Relaxed structures: P6/mmm YCo5(0001) on Fm-3m AcH2(111)

3 cells of YCo5(0001) on 4 of AcH2(111), with [01-10] along [10-1]; the film is strained by −2.1% and −2.1% in the plane and +2.3% along its normal. The learned potential PET-MAD placed the film on the substrate, for up to three pairs of terminations. DFT then relaxed up to 6 Å on each side of the interface, with the rest of the substrate held and the rest of the film rigid, and the same atoms of each slab alone.

The strained slab of P6/mmm YCo5(0001) alone (45 Co and 9 Y atoms), relaxed in r2SCAN+rVV10:
54
Lattice="8.3457 0 0 -4.1728 7.2276 0 0 0 23.04" pbc="T T F"
Co 0.063 0.068 6.559
Co 2.093 1.208 6.556
Co 6.34 1.207 6.565
Co 4.231 2.396 6.584
Co -1.909 3.519 6.63
Co 2.065 3.536 6.559
Co 0.045 4.758 6.565
Co -2.04 5.99 6.584
Co 2.198 5.965 6.605
Y 0.043 2.391 8.496
Co 2.9 2.405 8.526
Co 5.51 2.387 8.545
Y 4.208 4.805 8.546
Co -1.392 4.886 8.545
Co 1.444 4.861 8.531
Co -2.713 7.138 8.526
Y 0.032 7.216 8.53
Co 2.778 7.171 8.531
Co 2.119 1.192 10.532
Co 6.303 1.192 10.54
Co 4.21 2.389 10.541
Co -2.034 3.59 10.519
Co 2.121 3.594 10.517
Co 0.039 4.798 10.54
Co -2.044 6.011 10.541
Co 2.122 6.009 10.525
Co -4.132 7.218 10.517
Y 0.044 2.39 12.514
Co 2.826 2.391 12.514
Co 5.608 2.39 12.514
Co -1.346 4.8 12.514
Co 1.435 4.8 12.514
Y 4.217 4.8 12.514
Co -2.737 7.209 12.514
Y 0.045 7.209 12.514
Co 2.826 7.209 12.514
Co 2.131 1.186 14.503
Co 6.304 1.186 14.503
Co 4.217 2.39 14.503
Co -2.042 3.595 14.503
Co 2.131 3.595 14.503
Co 0.044 4.8 14.503
Co -2.042 6.004 14.503
Co 2.131 6.004 14.503
Co -4.128 7.209 14.503
Y 0.044 2.39 16.492
Co 2.826 2.391 16.492
Co 5.608 2.39 16.492
Co -1.346 4.8 16.492
Co 1.435 4.8 16.492
Y 4.217 4.8 16.492
Co -2.737 7.209 16.492
Y 0.045 7.209 16.492
Co 2.826 7.209 16.492

The strained slab of P6/mmm YCo5(0001) alone (45 Co and 9 Y atoms), relaxed in r2SCAN+rVV10:
54
Lattice="8.3457 0 0 -4.1728 7.2276 0 0 0 23.04" pbc="T T F"
Y 5.198 0.611 6.498
Y 1.025 3.02 6.498
Y 5.198 5.429 6.498
Co 2.413 0.612 6.626
Co 7.983 0.61 6.626
Co 3.81 3.019 6.626
Co 6.585 3.021 6.626
Co -0.362 5.428 6.626
Co 2.413 5.43 6.626
Co 1.025 0.611 8.516
Co 3.112 1.815 8.53
Co 7.284 1.815 8.512
Co 5.198 3.02 8.516
Co -1.061 4.225 8.53
Co 3.111 4.225 8.512
Co 1.025 5.429 8.516
Co -1.061 6.634 8.512
Co 3.111 6.634 8.53
Co -0.348 0.641 10.537
Co 2.398 0.581 10.537
Y 5.198 0.611 10.504
Y 1.025 3.02 10.504
Co 6.571 2.99 10.537
Co 3.824 3.05 10.537
Co 2.398 5.399 10.537
Y 5.198 5.429 10.504
Co -0.348 5.459 10.537
Co 1.025 0.611 12.514
Co 3.111 1.816 12.514
Co 7.284 1.816 12.514
Co 5.198 3.02 12.514
Co -1.061 4.225 12.514
Co 3.111 4.225 12.514
Co 1.025 5.429 12.514
Co -1.061 6.634 12.514
Co 3.111 6.634 12.514
Co 2.416 0.611 14.503
Y 5.198 0.611 14.503
Co 7.98 0.611 14.503
Y 1.025 3.02 14.503
Co 3.807 3.02 14.503
Co 6.589 3.02 14.503
Co -0.366 5.429 14.503
Co 2.416 5.429 14.503
Y 5.198 5.429 14.503
Co 1.025 0.611 16.492
Co 3.111 1.816 16.492
Co 7.284 1.816 16.492
Co 5.198 3.02 16.492
Co -1.061 4.225 16.492
Co 3.111 4.225 16.492
Co 1.025 5.429 16.492
Co -1.061 6.634 16.492
Co 3.111 6.634 16.492
